Relaxed structures from a DFT study of interstitial C at the Frank partial of interstitial type in Si (Fd-3m)

They can include metastable forms and reference structures, such as a clean host or a free molecule. Learned potentials proposed many of the starting structures, and made any amorphous part.

The defect in the dipole's cell (CSi624, charge +2), relaxed in r2SCAN:
625
Lattice="20.0514 -20.3168 -0.0005 20.2121 20.3168 -0.0013 0 0 15.3992" pbc="T T T"
Si 25.357 -12.396 0.023
Si 18.654 -9.756 0.022
Si 14.126 -9.159 0.009
Si 20.905 -9.003 0.04
Si 14.147 -6.767 0.044
Si 28.004 0.585 0.038
Si 23.337 5.917 0.048
Si 25.567 6.803 0.019
Si 18.806 9.013 0.032
Si 21.053 9.768 0.01
Si 14.34 12.382 0.019
Si 25.371 -10.053 0.055
Si 27.661 -9.533 0.095
Si 27.653 -7.152 0.104
Si 20.942 -6.648 0.075
Si 29.921 -6.58 0.103
Si 23.226 -5.954 0.091
Si 16.382 -5.896 0.066
Si 29.939 -4.183 0.121
Si 23.295 -3.568 0.126
Si 16.399 -3.516 0.113
Si 25.601 -2.854 0.146
Si 11.81 -2.814 0.12
Si 18.68 -2.737 0.118
Si 21.053 2.75 0.107
Si 23.329 3.537 0.089
Si 16.463 3.596 0.128
Si 16.504 5.971 0.091
Si 9.777 6.554 0.127
Si 18.782 6.662 0.067
Si 12.047 7.129 0.111
Si 12.041 9.512 0.092
Si 14.33 10.038 0.053
Si 18.738 -0.366 0.176
Si 21.02 0.378 0.168
Si 14.174 2.889 0.16
Si 9.761 4.155 0.175
Si 25.727 -0.406 0.256
Si 14.189 0.469 0.272
Si 11.925 -0.298 0.425
C 29.668 0.309 1.001
Si 8.301 -1.34 1.474
Si 6.013 -1.135 1.601
Si 33.391 1.128 1.598
Si 33.68 -1.119 1.667
Si 5.952 1.128 1.668
Si 3.839 1.958 1.748
Si 22.081 18.349 1.74
Si 19.718 -19.147 1.769
Si 6.387 -4.764 1.842
Si 8.508 -3.636 1.841
Si 35.805 -1.941 1.75
Si 37.776 1.972 1.755
Si 22.13 16.008 1.837
Si 19.931 19.158 1.761
Si 24.114 -16.058 1.88
Si 17.55 -16.001 1.851
Si 19.747 -15.204 1.866
Si 26.441 -13.251 1.947
Si 13.072 -13.205 1.882
Si 19.751 -12.871 1.905
Si 15.258 -12.233 1.899
Si 21.988 -12.14 1.924
Si 15.278 -9.873 1.932
Si 10.816 -9.567 1.896
Si 17.507 -9.016 1.949
Si 10.866 -7.187 1.892
Si 33.332 -4.763 1.912
Si 35.62 -4.25 1.872
Si 31.056 1.355 1.881
Si 31.136 3.686 1.908
Si 6.362 4.739 1.906
Si 33.285 4.78 1.86
Si 26.73 6.064 1.946
Si 28.847 7.229 1.897
Si 22.201 9.031 1.937
Si 28.893 9.607 1.894
Si 24.426 9.895 1.916
Si 17.711 12.145 1.917
Si 24.434 12.251 1.884
Si 19.944 12.88 1.895
Si 13.261 13.23 1.948
Si 26.617 13.227 1.866
Si 19.935 15.212 1.857
Si 28.742 -10.448 2.023
Si 22.017 -9.803 1.961
Si 24.296 -9.174 1.981
Si 31.003 -7.505 2.022
Si 24.331 -6.807 2.011
Si 17.532 -6.653 1.986
Si 26.616 -6.188 2.032
Si 12.989 -6.029 1.972
Si 19.796 -5.877 2.001
Si 12.98 -3.594 2.034
Si 19.838 -3.513 2.036
Si 22.131 -2.781 2.046
Si 15.242 -2.737 2.044
Si 24.496 2.758 2.013
Si 19.898 3.526 2.029
Si 26.748 3.627 1.971
Si 19.926 5.889 1.993
Si 13.114 6.198 2.039
Si 22.186 6.669 1.971
Si 15.396 6.815 2.013
Si 8.699 7.488 2.038
Si 15.417 9.177 1.98
Si 17.692 9.809 1.954
Si 10.961 10.43 2.019
Si 26.685 -3.774 2.062
Si 28.992 -3.18 2.113
Si 22.187 -0.405 2.084
Si 17.593 0.418 2.108
Si 24.474 0.36 2.116
Si 17.609 2.794 2.054
Si 10.796 3.15 2.134
Si 13.078 3.792 2.076
Si 15.322 -0.342 2.168
Si 10.882 0.714 2.425
Si 29.275 -0.782 2.515
Si 8.826 -0.07 3.338
Si 5.032 -1.923 3.548
Si 34.528 1.907 3.52
Si 36.715 1.171 3.646
Si 7.151 1.595 3.588
Si 20.743 -18.342 3.692
Si 32.703 -1.63 3.692
Si 2.874 -1.156 3.654
Si 36.817 -1.144 3.677
Si 2.833 1.158 3.674
Si 18.91 18.354 3.686
Si 20.824 -15.999 3.785
Si 23.044 -15.26 3.806
Si 16.449 -15.242 3.779
Si 16.424 -12.915 3.818
Si 23.078 -12.945 3.845
Si 18.639 -12.102 3.832
Si 11.963 -10.22 3.826
Si 9.715 -6.536 3.805
Si 5.183 -4.214 3.757
Si 9.735 -4.145 3.79
Si 31.073 0.011 3.776
Si 7.442 3.881 3.826
Si 29.943 4.227 3.834
Si 34.489 4.206 3.768
Si 29.98 6.605 3.836
Si 32.125 7.733 3.813
Si 25.586 9.188 3.842
Si 27.744 10.26 3.818
Si 21.056 12.109 3.822
Si 27.791 12.625 3.797
Si 16.621 12.948 3.838
Si 23.267 12.923 3.804
Si 23.226 15.245 3.767
Si 16.644 15.264 3.797
Si 18.859 16.009 3.776
Si 25.36 -12.39 3.872
Si 25.379 -10.044 3.904
Si 18.653 -9.759 3.87
Si 27.667 -9.52 3.943
Si 14.125 -9.159 3.859
Si 20.903 -9.007 3.887
Si 14.146 -6.768 3.894
Si 20.937 -6.654 3.921
Si 23.219 -5.964 3.936
Si 16.382 -5.896 3.914
Si 32.286 -3.899 3.85
Si 27.914 2.846 3.913
Si 23.334 3.533 3.935
Si 23.339 5.914 3.897
Si 16.504 5.971 3.94
Si 18.782 6.663 3.915
Si 25.569 6.796 3.87
Si 18.806 9.014 3.881
Si 12.042 9.512 3.941
Si 21.053 9.768 3.859
Si 14.331 10.036 3.905
Si 14.344 12.379 3.873
Si 27.671 -7.135 3.955
Si 29.944 -6.574 3.971
Si 29.971 -4.182 4.02
Si 23.277 -3.586 3.966
Si 16.4 -3.516 3.961
Si 25.57 -2.874 3.984
Si 11.81 -2.814 3.969
Si 18.681 -2.737 3.964
Si 18.744 -0.366 4.019
Si 21.03 0.377 4.004
Si 21.057 2.749 3.953
Si 14.174 2.888 4.008
Si 16.463 3.596 3.976
Si 9.76 4.154 4.026
Si 9.777 6.553 3.977
Si 12.046 7.129 3.96
Si 25.606 -0.449 4.059
Si 27.895 0.319 4.133
Si 14.187 0.469 4.119
Si 11.923 -0.298 4.274
Si 8.298 -1.339 5.324
Si 6.009 -1.135 5.451
Si 5.946 1.128 5.519
Si 33.756 1.149 5.538
Si 19.707 -19.144 5.605
Si 35.921 -1.969 5.649
Si 33.837 -1.116 5.62
Si 31.488 1.382 5.596
Si 3.833 1.958 5.601
Si 37.76 1.974 5.585
Si 22.075 18.353 5.587
Si 19.923 19.16 5.61
Si 24.113 -16.058 5.728
Si 17.549 -16 5.699
Si 19.747 -15.206 5.715
Si 13.089 -13.198 5.732
Si 15.271 -12.227 5.748
Si 10.813 -9.566 5.748
Si 10.865 -7.186 5.742
Si 6.386 -4.763 5.692
Si 35.649 -4.265 5.734
Si 8.507 -3.635 5.691
Si 31.191 3.687 5.719
Si 33.314 4.791 5.708
Si 24.434 12.251 5.732
Si 19.944 12.88 5.743
Si 26.616 13.228 5.717
Si 19.935 15.211 5.705
Si 22.128 16.012 5.684
Si 26.442 -13.25 5.796
Si 19.751 -12.873 5.753
Si 21.987 -12.144 5.772
Si 15.282 -9.87 5.781
Si 22.014 -9.807 5.809
Si 24.291 -9.18 5.83
Si 17.51 -9.015 5.798
Si 17.532 -6.653 5.835
Si 12.988 -6.029 5.822
Si 19.795 -5.879 5.848
Si 33.355 -4.759 5.768
Si 26.737 3.613 5.836
Si 6.361 4.74 5.754
Si 19.925 5.888 5.841
Si 26.722 6.056 5.799
Si 22.185 6.668 5.819
Si 28.829 7.243 5.759
Si 22.201 9.03 5.786
Si 15.418 9.176 5.831
Si 28.886 9.617 5.751
Si 17.692 9.81 5.803
Si 24.426 9.893 5.764
Si 17.711 12.146 5.767
Si 13.271 13.233 5.802
Si 28.745 -10.444 5.871
Si 31.015 -7.51 5.88
Si 24.319 -6.815 5.859
Si 26.602 -6.197 5.88
Si 26.645 -3.787 5.907
Si 12.979 -3.594 5.883
Si 19.833 -3.515 5.884
Si 22.125 -2.785 5.892
Si 15.241 -2.737 5.892
Si 22.17 -0.409 5.934
Si 17.609 2.793 5.901
Si 24.484 2.752 5.868
Si 19.897 3.525 5.875
Si 13.078 3.79 5.925
Si 13.114 6.196 5.888
Si 15.396 6.813 5.863
Si 8.698 7.491 5.886
Si 10.966 10.428 5.872
Si 28.926 -3.143 5.953
Si 15.321 -0.343 6.014
Si 17.59 0.417 5.951
Si 24.448 0.353 5.965
Si 10.796 3.149 5.984
Si 28.858 -0.689 6.197
Si 10.884 0.713 6.275
Si 8.826 -0.069 7.187
Si 30.851 0.048 7.339
Si 5.027 -1.921 7.398
Si 7.149 1.594 7.437
Si 20.722 -18.343 7.544
Si 32.551 -1.598 7.48
Si 2.867 -1.156 7.506
Si 2.817 1.159 7.524
Si 36.838 1.169 7.55
Si 34.699 1.95 7.476
Si 20.822 -16.001 7.636
Si 16.47 -15.224 7.634
Si 5.181 -4.211 7.606
Si 9.736 -4.144 7.64
Si 36.881 -1.146 7.572
Si 34.514 4.241 7.629
Si 27.789 12.628 7.65
Si 23.264 12.928 7.65
Si 23.224 15.248 7.614
Si 18.872 16.003 7.634
Si 18.958 18.344 7.563
Si 23.043 -15.263 7.656
Si 16.436 -12.902 7.67
Si 23.075 -12.948 7.695
Si 25.358 -12.393 7.721
Si 18.647 -12.096 7.683
Si 11.962 -10.225 7.673
Si 18.655 -9.756 7.72
Si 14.124 -9.162 7.708
Si 20.903 -9.008 7.737
Si 14.145 -6.77 7.743
Si 9.716 -6.535 7.656
Si 32.27 -3.889 7.678
Si 7.44 3.881 7.675
Si 29.963 4.184 7.656
Si 23.334 5.913 7.748
Si 29.987 6.575 7.665
Si 25.564 6.795 7.719
Si 32.126 7.726 7.656
Si 18.805 9.013 7.73
Si 25.583 9.189 7.692
Si 21.051 9.769 7.707
Si 27.74 10.265 7.674
Si 21.055 12.11 7.671
Si 14.348 12.379 7.726
Si 16.628 12.941 7.696
Si 16.656 15.255 7.661
Si 25.375 -10.048 7.753
Si 27.664 -9.524 7.791
Si 27.661 -7.14 7.801
Si 20.931 -6.657 7.771
Si 29.931 -6.566 7.809
Si 23.211 -5.97 7.786
Si 16.38 -5.898 7.763
Si 29.951 -4.165 7.843
Si 23.256 -3.594 7.818
Si 16.396 -3.518 7.81
Si 25.542 -2.884 7.836
Si 11.812 -2.814 7.819
Si 18.675 -2.74 7.812
Si 21.005 0.375 7.85
Si 21.047 2.748 7.803
Si 27.9 2.836 7.774
Si 23.322 3.532 7.785
Si 16.463 3.594 7.825
Si 16.504 5.968 7.789
Si 9.777 6.552 7.825
Si 18.781 6.662 7.764
Si 12.047 7.125 7.81
Si 12.044 9.507 7.792
Si 14.332 10.035 7.756
Si 25.533 -0.46 7.935
Si 18.729 -0.368 7.867
Si 14.175 2.887 7.858
Si 9.759 4.153 7.874
Si 27.792 0.308 8.036
Si 14.192 0.468 7.97
Si 11.926 -0.299 8.124
Si 8.297 -1.338 9.172
Si 6.009 -1.135 9.3
Si 33.661 1.146 9.347
Si 31.375 1.346 9.282
Si 33.73 -1.119 9.41
Si 5.941 1.128 9.367
Si 3.826 1.956 9.449
Si 19.739 -19.146 9.49
Si 6.385 -4.759 9.542
Si 8.507 -3.633 9.54
Si 35.84 -1.957 9.474
Si 37.804 1.979 9.494
Si 22.135 16.008 9.54
Si 22.094 18.349 9.452
Si 19.947 19.159 9.485
Si 24.111 -16.06 9.579
Si 17.559 -15.994 9.556
Si 19.754 -15.203 9.568
Si 26.439 -13.252 9.645
Si 13.085 -13.201 9.58
Si 19.753 -12.871 9.606
Si 15.267 -12.229 9.597
Si 21.988 -12.145 9.623
Si 15.279 -9.872 9.631
Si 10.815 -9.569 9.595
Si 17.507 -9.017 9.648
Si 10.866 -7.189 9.591
Si 33.335 -4.749 9.608
Si 35.632 -4.261 9.578
Si 31.189 3.658 9.556
Si 6.359 4.738 9.604
Si 33.306 4.788 9.558
Si 26.719 6.061 9.646
Si 28.841 7.221 9.597
Si 22.197 9.032 9.634
Si 28.892 9.602 9.594
Si 24.418 9.906 9.605
Si 17.715 12.141 9.622
Si 24.43 12.259 9.577
Si 19.948 12.876 9.597
Si 13.261 13.239 9.646
Si 26.614 13.233 9.566
Si 19.943 15.208 9.562
Si 28.741 -10.449 9.719
Si 22.011 -9.809 9.659
Si 24.288 -9.185 9.679
Si 31.005 -7.512 9.717
Si 24.311 -6.822 9.708
Si 17.527 -6.656 9.685
Si 26.592 -6.208 9.727
Si 12.99 -6.03 9.672
Si 19.788 -5.883 9.699
Si 12.981 -3.594 9.734
Si 19.822 -3.52 9.735
Si 22.107 -2.791 9.744
Si 15.244 -2.738 9.744
Si 24.469 2.751 9.717
Si 19.891 3.524 9.726
Si 26.725 3.621 9.683
Si 19.921 5.888 9.691
Si 13.114 6.195 9.738
Si 22.18 6.67 9.668
Si 15.397 6.811 9.712
Si 8.697 7.487 9.735
Si 15.419 9.172 9.68
Si 17.694 9.806 9.656
Si 10.962 10.425 9.715
Si 26.628 -3.8 9.75
Si 28.909 -3.162 9.786
Si 22.122 -0.413 9.787
Si 17.598 0.417 9.81
Si 24.374 0.352 9.819
Si 17.606 2.792 9.752
Si 10.796 3.149 9.833
Si 13.079 3.789 9.775
Si 15.325 -0.343 9.868
Si 28.844 -0.714 10
Si 10.884 0.713 10.124
Si 8.827 -0.07 11.035
Si 30.819 0.078 11.134
Si 5.04 -1.923 11.253
Si 32.506 -1.59 11.315
Si 7.149 1.594 11.283
Si 34.583 1.924 11.319
Si 20.746 -18.342 11.417
Si 2.884 -1.155 11.365
Si 36.821 -1.149 11.402
Si 2.836 1.159 11.387
Si 36.751 1.167 11.396
Si 18.913 18.349 11.404
Si 20.823 -15.999 11.491
Si 23.043 -15.263 11.508
Si 16.459 -15.234 11.484
Si 16.427 -12.91 11.52
Si 23.074 -12.949 11.547
Si 18.64 -12.102 11.534
Si 11.963 -10.225 11.523
Si 9.716 -6.535 11.503
Si 5.184 -4.213 11.459
Si 9.736 -4.144 11.488
Si 32.248 -3.888 11.524
Si 7.44 3.881 11.525
Si 29.969 4.165 11.501
Si 34.502 4.224 11.476
Si 29.996 6.562 11.511
Si 25.549 6.829 11.548
Si 32.126 7.726 11.505
Si 25.576 9.211 11.53
Si 27.744 10.263 11.515
Si 21.057 12.107 11.525
Si 27.791 12.627 11.494
Si 16.622 12.944 11.542
Si 23.268 12.922 11.505
Si 23.228 15.244 11.47
Si 16.648 15.259 11.504
Si 18.863 16.005 11.48
Si 25.357 -12.397 11.571
Si 25.37 -10.054 11.603
Si 18.649 -9.761 11.57
Si 27.659 -9.534 11.64
Si 14.125 -9.161 11.558
Si 20.898 -9.014 11.587
Si 27.651 -7.152 11.649
Si 14.146 -6.769 11.594
Si 20.924 -6.662 11.621
Si 29.923 -6.588 11.65
Si 23.202 -5.979 11.636
Si 16.382 -5.897 11.616
Si 27.886 2.842 11.611
Si 23.313 3.537 11.633
Si 23.33 5.92 11.595
Si 16.504 5.969 11.64
Si 18.782 6.661 11.617
Si 18.806 9.012 11.583
Si 12.041 9.509 11.639
Si 21.053 9.767 11.56
Si 14.331 10.032 11.601
Si 14.343 12.375 11.566
Si 29.93 -4.196 11.673
Si 23.244 -3.603 11.665
Si 16.399 -3.517 11.664
Si 25.525 -2.905 11.682
Si 11.811 -2.814 11.669
Si 18.681 -2.738 11.67
Si 18.74 -0.366 11.733
Si 21.023 0.378 11.728
Si 21.043 2.75 11.654
Si 14.175 2.888 11.709
Si 16.463 3.595 11.677
Si 9.76 4.153 11.724
Si 9.776 6.552 11.675
Si 12.046 7.126 11.659
Si 25.486 -0.478 11.756
Si 27.718 0.293 11.765
Si 14.19 0.469 11.82
Si 11.926 -0.298 11.973
Si 8.306 -1.338 13.024
Si 6.019 -1.135 13.154
Si 5.957 1.128 13.222
Si 33.556 1.141 13.218
Si 31.244 1.305 13.199
Si 19.704 -19.146 13.332
Si 35.804 -1.951 13.322
Si 33.683 -1.124 13.255
Si 3.846 1.959 13.305
Si 37.756 1.97 13.332
Si 22.08 18.35 13.294
Si 19.929 19.158 13.318
Si 24.115 -16.056 13.43
Si 17.544 -16.002 13.407
Si 19.742 -15.209 13.42
Si 13.082 -13.206 13.428
Si 15.264 -12.23 13.447
Si 10.816 -9.565 13.443
Si 10.866 -7.186 13.439
Si 6.389 -4.764 13.393
Si 33.337 -4.768 13.436
Si 35.627 -4.259 13.422
Si 8.509 -3.635 13.39
Si 31.185 3.641 13.414
Si 33.301 4.781 13.404
Si 28.848 7.231 13.436
Si 28.894 9.609 13.439
Si 24.435 12.252 13.433
Si 19.945 12.878 13.446
Si 26.618 13.227 13.416
Si 19.936 15.21 13.409
Si 22.13 16.008 13.388
Si 26.441 -13.251 13.496
Si 19.744 -12.878 13.457
Si 21.979 -12.153 13.474
Si 15.28 -9.871 13.481
Si 22.001 -9.82 13.51
Si 24.275 -9.203 13.531
Si 17.509 -9.015 13.499
Si 17.533 -6.652 13.537
Si 12.989 -6.029 13.521
Si 26.687 3.711 13.468
Si 6.363 4.739 13.455
Si 19.924 5.889 13.544
Si 26.705 6.117 13.465
Si 22.184 6.67 13.521
Si 22.201 9.031 13.487
Si 15.417 9.176 13.53
Si 17.692 9.809 13.505
Si 24.426 9.896 13.464
Si 17.711 12.145 13.469
Si 13.26 13.226 13.486
Si 28.74 -10.448 13.57
Si 31.002 -7.512 13.567
Si 24.29 -6.845 13.559
Si 26.564 -6.251 13.579
Si 19.797 -5.876 13.552
Si 26.578 -3.861 13.6
Si 12.98 -3.594 13.584
Si 19.839 -3.511 13.591
Si 28.833 -3.252 13.602
Si 22.134 -2.779 13.605
Si 15.242 -2.737 13.595
Si 28.686 -0.839 13.619
Si 17.608 2.793 13.605
Si 24.473 2.768 13.558
Si 19.895 3.525 13.581
Si 13.079 3.791 13.625
Si 13.114 6.197 13.588
Si 15.396 6.814 13.562
Si 8.698 7.488 13.586
Si 10.961 10.425 13.566
Si 22.189 -0.4 13.663
Si 15.32 -0.343 13.719
Si 17.59 0.418 13.661
Si 24.48 0.368 13.711
Si 10.796 3.15 13.683
Si 10.887 0.714 13.974
Si 30.587 -0.267 14.837
Si 8.833 -0.071 14.888
Si 5.034 -1.924 15.098
Si 7.159 1.595 15.138
Si 20.74 -18.343 15.248
Si 32.475 -1.661 15.157
Si 2.876 -1.157 15.206
Si 36.824 -1.149 15.235
Si 2.831 1.158 15.227
Si 36.72 1.165 15.245
Si 34.538 1.913 15.164
Si 18.915 18.349 15.244
Si 20.823 -16.001 15.338
Si 16.445 -15.238 15.336
Si 5.184 -4.214 15.307
Si 9.736 -4.145 15.339
Si 29.979 4.212 15.343
Si 34.484 4.215 15.329
Si 27.792 12.623 15.346
Si 23.226 15.244 15.317
Si 18.858 16.006 15.328
Si 23.043 -15.263 15.358
Si 16.422 -12.912 15.371
Si 23.074 -12.948 15.396
Si 18.638 -12.1 15.385
Si 11.965 -10.217 15.371
Si 9.716 -6.536 15.354
Si 32.262 -3.95 15.363
Si 27.867 3.003 15.36
Si 7.443 3.883 15.376
Si 30.002 6.592 15.361
Si 32.131 7.737 15.353
Si 25.585 9.193 15.392
Si 27.746 10.258 15.366
Si 21.056 12.109 15.373
Si 16.62 12.948 15.391
Si 23.267 12.923 15.354
Si 16.64 15.264 15.353
